Relaxed point defects in Zr2IrAl3 (P63/mmc)

Each is one defect in a periodic cell, named by the atoms that it adds and removes. Nearby atoms may have rearranged, and its site needn't be the most stable one. Unless it was free, the lattice is the bulk crystal's, which may come from another functional.

One Zr vacancy (Al24Ir8Zr15, net moment 8.9 μB), relaxed in r2SCAN:
47
Lattice="-5.2976 0 8.4095 -5.2976 0 -8.4095 5.2976 -9.1758 0" pbc="T T T"
Al -1.339 -8.454 -6.306
Al -2.694 -6.116 -6.308
Al -3.986 -3.82 -6.304
Al -5.298 -1.544 -6.299
Zr 0 -6.127 -4.816
Zr -2.642 -1.525 -4.724
Ir 0 -9.171 -4.196
Ir -2.626 -4.581 -4.228
Zr -2.636 -7.63 -3.693
Zr -5.298 -3.074 -3.653
Al 0 -7.644 -2.095
Al -3.963 -5.352 -2.13
Al -1.316 -5.364 -2.125
Al 1.316 -5.364 -2.125
Al -2.651 -3.06 -2.107
Al -6.621 -0.762 -2.085
Al -3.974 -0.762 -2.085
Al -1.33 -0.766 -2.107
Zr -2.783 -7.569 -0.48
Zr 2.783 -7.569 -0.48
Zr -5.298 -3.212 -0.487
Zr 0 -3.061 -0.547
Ir 0 -9.169 0
Ir -2.626 -4.595 -0.009
Ir 2.626 -4.595 -0.009
Ir 0 -0.016 -0.007
Zr 0 -6.141 0.516
Zr -7.935 -1.519 0.524
Zr -2.66 -1.519 0.524
Al -3.958 -8.454 2.103
Al -1.326 -8.413 2.098
Al 1.326 -8.413 2.098
Al -2.604 -6.116 2.101
Al -6.648 -3.794 2.076
Al -3.947 -3.794 2.076
Al -1.312 -3.82 2.105
Al -5.298 -1.538 2.075
Zr 0 -6.13 3.69
Zr -2.656 -1.525 3.685
Ir -2.672 -4.581 4.181
Ir -5.298 -0.031 4.197
Zr -2.662 -7.63 4.716
Zr -5.298 -3.091 4.69
Al 0 -7.657 6.279
Al -1.334 -5.352 6.28
Al -2.647 -3.06 6.302
Al -3.967 -0.766 6.302

One Ir vacancy (Al24Ir7Zr16, net moment 11.9 μB), relaxed in r2SCAN:
47
Lattice="-5.2976 0 8.4095 -5.2976 0 -8.4095 5.2976 -9.1758 0" pbc="T T T"
Al -1.338 -8.4 -6.311
Al -2.651 -6.119 -6.301
Al -3.975 -3.824 -6.31
Al -5.298 -1.539 -6.325
Zr -2.682 -1.52 -4.759
Zr 0 -6.143 -4.74
Ir 0 -9.174 -4.217
Ir -2.643 -4.588 -4.205
Zr -2.682 -7.656 -3.651
Zr -5.298 -3.07 -3.683
Al 0 -7.647 -2.112
Al -3.975 -5.352 -2.1
Al -1.32 -5.352 -2.106
Al 1.32 -5.352 -2.106
Al -2.651 -3.056 -2.108
Al -6.62 -0.769 -2.113
Al -3.976 -0.769 -2.113
Al -1.338 -0.775 -2.099
Zr -2.633 -7.64 -0.54
Zr 2.633 -7.64 -0.54
Zr -5.298 -3.058 -0.526
Zr 0 -3.076 -0.543
Ir -2.649 -4.588 0
Ir 2.649 -4.588 0
Ir -5.298 0 0
Zr -5.298 -6.099 0.543
Zr 0 -6.117 0.526
Zr -7.931 -1.536 0.54
Zr -2.664 -1.536 0.54
Al -3.96 -8.4 2.099
Al -1.322 -8.407 2.113
Al 1.322 -8.407 2.113
Al -2.646 -6.119 2.108
Al -6.618 -3.824 2.106
Al -3.978 -3.824 2.106
Al -1.322 -3.824 2.1
Al -5.298 -1.528 2.112
Zr 0 -6.106 3.683
Zr -2.615 -1.52 3.651
Ir -2.655 -4.588 4.205
Ir -5.298 -0.001 4.217
Zr -5.298 -3.033 4.74
Zr -2.615 -7.656 4.759
Al 0 -7.637 6.325
Al -1.322 -5.352 6.31
Al -2.646 -3.056 6.301
Al -3.96 -0.775 6.311

One Al vacancy (Al23Ir8Zr16, net moment 9.6 μB), relaxed in r2SCAN:
47
Lattice="-5.2976 0 8.4095 -5.2976 0 -8.4095 5.2976 -9.1758 0" pbc="T T T"
Ir -2.649 -4.583 -8.405
Al -1.325 -8.413 -6.307
Al -2.649 -6.122 -6.307
Al -3.985 -3.821 -6.307
Al -5.305 -1.541 -6.307
Zr -0.025 -6.118 -4.716
Zr -2.649 -1.52 -4.731
Ir 0.003 -9.172 -4.202
Ir -2.649 -4.583 -4.209
Zr -2.649 -7.664 -3.684
Zr -5.312 -3.058 -3.69
Al 0 -7.645 -2.102
Al -3.979 -5.35 -2.117
Al -1.319 -5.35 -2.117
Al 1.319 -5.35 -2.088
Al -2.649 -3.051 -2.104
Al -6.625 -0.761 -2.096
Al -3.97 -0.761 -2.109
Al -1.328 -0.761 -2.109
Zr 2.649 -7.664 -0.521
Zr -2.649 -7.562 -0.463
Zr -5.284 -3.058 -0.514
Zr -0.014 -3.058 -0.514
Ir -5.294 -9.172 -0.002
Ir -0.003 -9.172 -0.002
Ir -2.649 -4.605 -0.047
Zr -5.323 -6.118 0.512
Zr 0.025 -6.118 0.512
Zr -7.946 -1.52 0.526
Zr -2.649 -1.532 0.531
Al -3.969 -8.367 2.102
Al -1.329 -8.367 2.102
Al 1.325 -8.413 2.102
Al -3.937 -3.967 2.102
Al -1.361 -3.967 2.102
Al -6.61 -3.821 2.102
Al -5.29 -1.541 2.102
Zr 0.025 -6.118 3.693
Zr -2.649 -1.532 3.673
Ir -0.003 -9.172 4.207
Ir -2.649 -4.605 4.252
Zr -2.649 -7.562 4.668
Zr -5.284 -3.058 4.719
Al 0 -7.645 6.307
Al -1.319 -5.35 6.321
Al -2.649 -3.051 6.309
Al -3.97 -0.761 6.314
